Relaxed crystal structures

CuAu2VTe4 (P-42m), relaxed in r2SCAN:
{"group": "P-42m", "cell": {"a": 6.188, "c": 6.012}, "sites": [["V", "1a", 0, 0, 0], ["Cu", "1c", 0, 0, 0.5], ["Au", "2e", 0.5, 0, 0], ["Te", "4n", 0.2387, 0.2387, 0.2618]]}

Cu3Au3Nb2Te8 (R3m), relaxed in r2SCAN:
{"group": "R3m", "cell": {"a": 8.662, "c": 21.185}, "sites": [["Nb", "3a", 0, 0, 0], ["Nb", "3a", 0, 0, 0.5001], ["Cu", "9b", 0.1653, -0.1653, 0.0844], ["Au", "9b", -0.1653, 0.1653, -0.0851], ["Te", "3a", 0, 0, 0.1257], ["Te", "3a", 0, 0, 0.6281], ["Te", "9b", 0.1717, -0.1717, -0.0373], ["Te", "9b", 0.1655, -0.1655, 0.4526]]}

Cu3Au3Nb2Se8 (R3m), relaxed in r2SCANh:
{"group": "R3m", "cell": {"a": 8.301, "c": 20.343}, "sites": [["Nb", "3a", 0, 0, 0], ["Nb", "3a", 0, 0, 0.4974], ["Cu", "9b", 0.1648, -0.1648, 0.0834], ["Au", "9b", -0.164, 0.164, -0.0879], ["Se", "3a", 0, 0, 0.1202], ["Se", "3a", 0, 0, 0.6196], ["Se", "9b", 0.1645, -0.1645, -0.0357], ["Se", "9b", 0.1587, -0.1587, 0.4516]]}

Cu3Au3Nb2Se8 (R3m), relaxed in r2SCAN:
{"group": "R3m", "cell": {"a": 8.284, "c": 20.354}, "sites": [["Nb", "3a", 0, 0, 0], ["Nb", "3a", 0, 0, 0.4972], ["Cu", "9b", 0.1649, -0.1649, 0.0832], ["Au", "9b", -0.1638, 0.1638, -0.0884], ["Se", "3a", 0, 0, 0.1207], ["Se", "3a", 0, 0, 0.6199], ["Se", "9b", 0.1657, -0.1657, -0.0356], ["Se", "9b", 0.1595, -0.1595, 0.451]]}

Cu3Au3Nb2Se8 (P-43m), relaxed in r2SCAN:
{"group": "P-43m", "cell": {"a": 11.711}, "sites": [["Cu", "12i", 0.2405, 0.2405, 0.0003], ["Au", "12i", 0.2389, 0.2389, 0.5003], ["Nb", "4e", 0.2459, 0.2459, 0.2459], ["Nb", "4e", 0.7546, 0.7546, 0.7546], ["Se", "4e", 0.124, 0.124, 0.124], ["Se", "4e", 0.6324, 0.6324, 0.6324], ["Se", "12i", 0.1186, 0.1186, 0.6425], ["Se", "12i", 0.3628, 0.3628, 0.1137]]}

Cu3Au3Nb2Se8 (P222), relaxed in r2SCAN:
{"group": "P222", "cell": {"a": 11.716, "b": 5.74, "c": 5.969}, "sites": [["Cu", "1a", 0, 0, 0], ["Au", "1b", 0.5, 0, 0], ["Nb", "2i", 0.2456, 0, 0], ["Cu", "2k", 0.2404, 0.5, 0], ["Au", "2j", 0.2387, 0, 0.5], ["Se", "4u", 0.3626, 0.2634, 0.2356], ["Se", "4u", 0.1187, 0.7468, 0.2254]]}
